Relaxed surfaces of Hg3Mg2CdCu2Ga2Te10 (C2)

Miller indices refer to the conventional cell with roughly a = 6.2 Å, b = 31.9 Å, c = 6.2 Å, beta = 90.0°. A slab's termination, or an adsorbate's site, needn't be the most stable one. Unless it was free, the lattice is the bulk crystal's, which may come from another functional.

A (010) slab (1 Cd, 2 Cu, 2 Ga, 3 Hg, 2 Mg and 10 Te atoms), relaxed in r2SCAN+rVV10 with the first 10 atoms held:
20
Lattice="6.24 0 0 0.0025 6.2563 0 0 0 30.2598" pbc="T T F"
Te 1.559 1.614 11.72
Te 4.683 4.642 11.72
Cd 3.12 0 13.405
Mg 0.001 3.128 13.453
Te 4.696 1.565 15.121
Te 1.547 4.691 15.121
Mg 0 0 16.783
Hg 3.121 3.128 16.876
Te 1.553 1.5 18.541
Te 4.689 4.757 18.541
Hg 0.001 3.128 8.469
Te 4.426 1.275 8.783
Te 1.817 4.982 8.783
Cu 3.121 3.128 10.198
Ga 0 0 10.306
Ga 0.001 3.128 19.944
Cu 3.12 0 20.058
Te 4.426 1.856 21.467
Te 1.817 4.4 21.467
Hg 0 0 21.783

A (10-1) slab (5 Cd, 10 Cu, 10 Ga, 15 Hg, 10 Mg and 50 Te atoms), relaxed in r2SCAN+rVV10:
100
Lattice="8.838 0 0 0 31.9033 0 0 0 23.2974" pbc="T T F"
Te 8.827 0.01 6.884
Te 4.442 0.204 6.934
Te 4.393 6.24 6.947
Te 4.363 19.457 6.928
Te 8.821 6.248 6.958
Te 0.004 12.475 6.984
Te 4.441 12.456 6.957
Te 8.806 25.794 6.989
Te 0.033 19.382 7.276
Te 4.397 25.622 7.318
Cd 2.282 30.63 7.741
Mg 6.571 30.65 7.733
Ga 6.609 5.167 7.784
Cu 2.187 5.252 7.767
Ga 2.221 11.412 7.795
Cu 6.639 11.469 7.803
Hg 6.465 18.014 7.784
Mg 2.327 18.029 7.934
Hg 6.801 24.244 7.9
Hg 1.991 24.262 7.889
Hg 0.055 1.533 9.216
Mg 4.404 1.591 9.322
Hg 4.402 7.761 9.306
Hg 8.826 7.771 9.319
Cd 4.494 13.989 9.316
Mg 8.818 14.043 9.276
Cu 4.34 20.46 9.288
Cu 8.815 26.949 9.282
Te 2.234 3.328 9.413
Te 6.61 9.548 9.438
Te 2.224 15.703 9.359
Te 6.666 15.781 9.408
Te 6.661 28.457 9.394
Ga 8.801 20.695 9.532
Te 6.494 22.024 9.479
Te 2.249 22.054 9.496
Ga 4.399 27.042 9.493
Te 2.133 28.455 9.454
Te 6.626 3.275 9.55
Te 2.204 9.54 9.572
Te 4.419 19.175 11.548
Te 8.805 25.649 11.527
Ga 2.192 4.701 11.649
Cu 6.611 4.769 11.649
Te 4.421 6.154 11.645
Ga 6.611 10.95 11.649
Cu 2.192 11.07 11.649
Te 8.823 12.455 11.603
Hg 2.192 17.375 11.649
Mg 6.611 17.423 11.649
Hg 2.192 23.913 11.649
Hg 6.611 23.856 11.649
Mg 2.192 30.179 11.649
Cd 6.611 30.154 11.649
Te 4.384 31.887 11.627
Te 8.801 6.154 11.653
Te 4.399 12.455 11.694
Te 8.804 19.175 11.749
Te 0 31.887 11.671
Te 4.417 25.649 11.77
Te 6.596 3.275 13.747
Te 2.181 9.54 13.725
Ga 4.421 20.695 13.766
Te 6.728 22.024 13.819
Te 2.135 22.054 13.802
Ga 8.823 27.042 13.805
Te 2.251 28.455 13.844
Te 2.15 3.328 13.884
Te 6.612 9.548 13.859
Te 2.16 15.703 13.939
Te 6.556 15.781 13.889
Te 6.562 28.457 13.904
Mg 8.818 1.591 13.975
Hg 4.396 7.771 13.978
Hg 8.821 7.761 13.992
Mg 4.404 14.043 14.022
Cd 8.729 13.989 13.981
Cu 0.044 20.46 14.009
Cu 4.407 26.949 14.015
Hg 4.33 1.533 14.081
Mg 2.057 18.029 15.364
Hg 6.422 24.244 15.398
Hg 2.393 24.262 15.408
Ga 6.614 5.167 15.513
Cu 2.197 5.252 15.53
Ga 2.163 11.412 15.503
Cu 6.584 11.469 15.494
Hg 6.757 18.014 15.513
Cd 2.102 30.63 15.557
Mg 6.651 30.65 15.564
Te 4.352 19.382 16.021
Te 8.825 25.622 15.979
Te 4.401 6.248 16.34
Te 4.38 12.475 16.314
Te 8.781 12.456 16.341
Te 4.416 25.794 16.309
Te 4.395 0.01 16.413
Te 8.78 0.204 16.364
Te 8.829 6.24 16.35
Te 0.022 19.457 16.37

A (010) slab (1 Cd, 2 Cu, 2 Ga, 3 Hg, 2 Mg and 10 Te atoms), relaxed in r2SCAN+rVV10 with the first 8 atoms held:
20
Lattice="6.24 0 0 0.0025 6.2563 0 0 0 28.6254" pbc="T T F"
Te 4.679 1.614 11.792
Te 1.563 4.642 11.792
Cd 0 0 13.477
Mg 3.121 3.128 13.524
Te 1.576 1.565 15.192
Te 4.667 4.691 15.192
Mg 3.12 0 16.855
Hg 0.001 3.128 16.948
Hg 0 0 5.497
Hg 3.121 3.128 8.504
Te 1.308 1.276 8.859
Te 4.934 4.981 8.859
Cu 0.001 3.128 10.268
Ga 3.12 0 10.383
Te 4.625 1.425 18.609
Te 1.617 4.831 18.609
Ga 3.121 3.128 20.034
Cu 0 0 20.094
Te 0.997 2.092 21.464
Te 5.246 4.165 21.464

A (101) slab (5 Cd, 10 Cu, 10 Ga, 15 Hg, 10 Mg and 50 Te atoms), relaxed in r2SCAN+rVV10:
100
Lattice="8.8344 0 0 0 31.9033 0 0 0 23.3196" pbc="T T F"
Te 6.673 12.452 6.895
Te 6.583 19.431 6.949
Te 6.573 31.713 6.934
Te 2.223 6.127 6.996
Te 2.194 19.406 6.994
Te 2.194 25.634 6.971
Te 6.628 25.649 6.954
Te 2.198 31.863 6.972
Te 6.639 6.298 7.338
Te 2.166 12.507 7.269
Mg 4.446 1.262 7.771
Hg 8.729 1.273 7.802
Cd 4.546 13.847 7.787
Cu 4.392 20.425 7.804
Ga 8.808 20.469 7.794
Cu 8.83 26.638 7.781
Ga 4.409 26.715 7.788
Hg 0.211 7.665 7.91
Hg 4.232 7.67 7.912
Mg 8.705 13.888 7.871
Cu 2.218 4.974 9.29
Cu 6.658 11.5 9.28
Mg 2.234 17.81 9.274
Hg 6.554 17.963 9.339
Hg 2.202 24.098 9.324
Hg 6.632 24.145 9.32
Cd 2.17 30.339 9.31
Mg 6.633 30.298 9.307
Te 4.372 3.475 9.403
Te 4.404 16.098 9.391
Te 8.817 16.172 9.369
Te 4.43 22.338 9.446
Te 8.806 28.569 9.429
Te 0.07 3.465 9.481
Ga 6.639 4.882 9.517
Te 4.524 9.897 9.486
Te 8.75 9.876 9.504
Ga 2.212 11.212 9.543
Te 8.815 22.338 9.577
Te 4.42 28.605 9.56
Te 2.219 6.28 11.529
Te 6.644 0.002 11.615
Te 6.612 12.749 11.567
Te 2.2 19.442 11.584
Te 2.19 0.002 11.704
Mg 0 1.718 11.66
Hg 4.417 1.775 11.66
Hg 0 8.027 11.66
Hg 4.417 8.071 11.66
Cd 0 14.535 11.66
Mg 4.417 14.499 11.66
Te 6.634 19.442 11.736
Cu 0 20.824 11.66
Ga 4.417 20.941 11.66
Te 2.224 25.726 11.652
Te 6.61 25.726 11.668
Cu 4.417 27.104 11.66
Ga 0 27.187 11.66
Te 6.616 6.28 11.791
Te 2.223 12.749 11.752
Te 0.02 22.338 13.743
Te 8.764 3.465 13.838
Ga 2.195 4.882 13.803
Te 0.085 9.876 13.815
Te 4.31 9.897 13.833
Ga 6.623 11.212 13.777
Te 4.415 28.605 13.76
Te 4.462 3.475 13.917
Te 4.43 16.098 13.928
Te 4.405 22.338 13.873
Te 0.028 28.569 13.891
Cu 6.616 4.974 14.03
Cu 2.176 11.5 14.04
Te 0.018 16.172 13.95
Mg 6.6 17.81 14.046
Hg 2.28 17.963 13.981
Hg 2.202 24.145 13.999
Hg 6.632 24.098 13.996
Mg 2.201 30.298 14.012
Cd 6.665 30.339 14.01
Hg 4.602 7.67 15.408
Hg 8.624 7.665 15.409
Mg 0.13 13.888 15.448
Hg 0.105 1.273 15.517
Mg 4.388 1.262 15.548
Cd 4.288 13.847 15.532
Cu 4.442 20.425 15.516
Ga 0.026 20.469 15.525
Cu 0.005 26.638 15.538
Ga 4.425 26.715 15.531
Te 2.196 6.298 15.981
Te 6.668 12.507 16.051
Te 6.611 6.127 16.324
Te 6.64 19.406 16.326
Te 6.64 25.634 16.349
Te 6.637 31.863 16.347
Te 2.161 12.452 16.425
Te 2.251 19.431 16.37
Te 2.206 25.649 16.366
Te 2.262 31.713 16.386

A (150) slab (3 Cd, 6 Cu, 6 Ga, 9 Hg, 6 Mg and 30 Te atoms), relaxed in r2SCAN+rVV10 with the first 20 atoms held:
60
Lattice="6.2563 0 0 -0.0062 22.3117 0 0 0 25.8473" pbc="T T F"
Te 1.547 9.941 11.673
Te 1.608 18.785 11.651
Mg 3.122 21.114 11.749
Te 1.564 1.075 11.81
Ga 3.126 7.817 11.837
Hg 3.124 12.273 11.831
Cu 3.123 16.682 11.779
Hg 3.127 3.431 11.912
Te 1.575 14.611 11.875
Te 1.498 5.717 11.955
Te 4.638 16.602 13.884
Cd -0.005 18.898 13.946
Te 4.704 7.7 13.964
Hg -0.002 10.041 14.012
Ga -0.004 14.492 14.001
Te 4.686 21.226 14.019
Mg 0 1.183 14.077
Cu -0.001 5.633 14.065
Te 4.756 3.525 14.196
Te 4.674 12.369 14.168
Te 1.64 0.88 6.963
Te 1.355 5.513 7.08
Te 1.667 14.268 7.113
Te 1.362 10.114 7.297
Te 1.246 19.006 7.251
Mg 2.727 3.207 7.788
Hg 2.687 16.801 7.931
Cu 2.601 21.052 7.891
Hg 2.661 7.731 7.977
Ga 2.747 12.122 8.039
Cd 0.186 0.932 9.305
Hg 0.071 14.51 9.439
Te 4.63 21.037 9.422
Mg 0.056 5.553 9.523
Cu 0.083 9.957 9.539
Ga 6.244 18.964 9.537
Te 4.778 3.274 9.602
Te 4.816 12.074 9.563
Te 4.773 7.903 9.755
Te 4.722 16.765 9.773
Te 1.603 5.547 16.068
Te 1.628 14.416 16.097
Te 1.638 19.065 16.23
Ga 3.12 3.342 16.3
Te 1.692 10.247 16.279
Cu 3.219 12.372 16.307
Mg 3.158 16.776 16.299
Te 1.518 1.263 16.405
Hg 3.2 7.81 16.397
Hg 3.399 21.408 16.585
Ga 5.883 10.185 17.807
Hg 5.82 5.506 17.906
Cd 5.759 14.547 17.861
Cu 5.777 1.264 17.966
Mg 5.843 19.097 18.043
Te 4.387 3.295 18.583
Te 4.482 12.177 18.565
Te 4.806 8.035 18.724
Te 4.475 16.792 18.729
Te 4.808 21.445 18.934
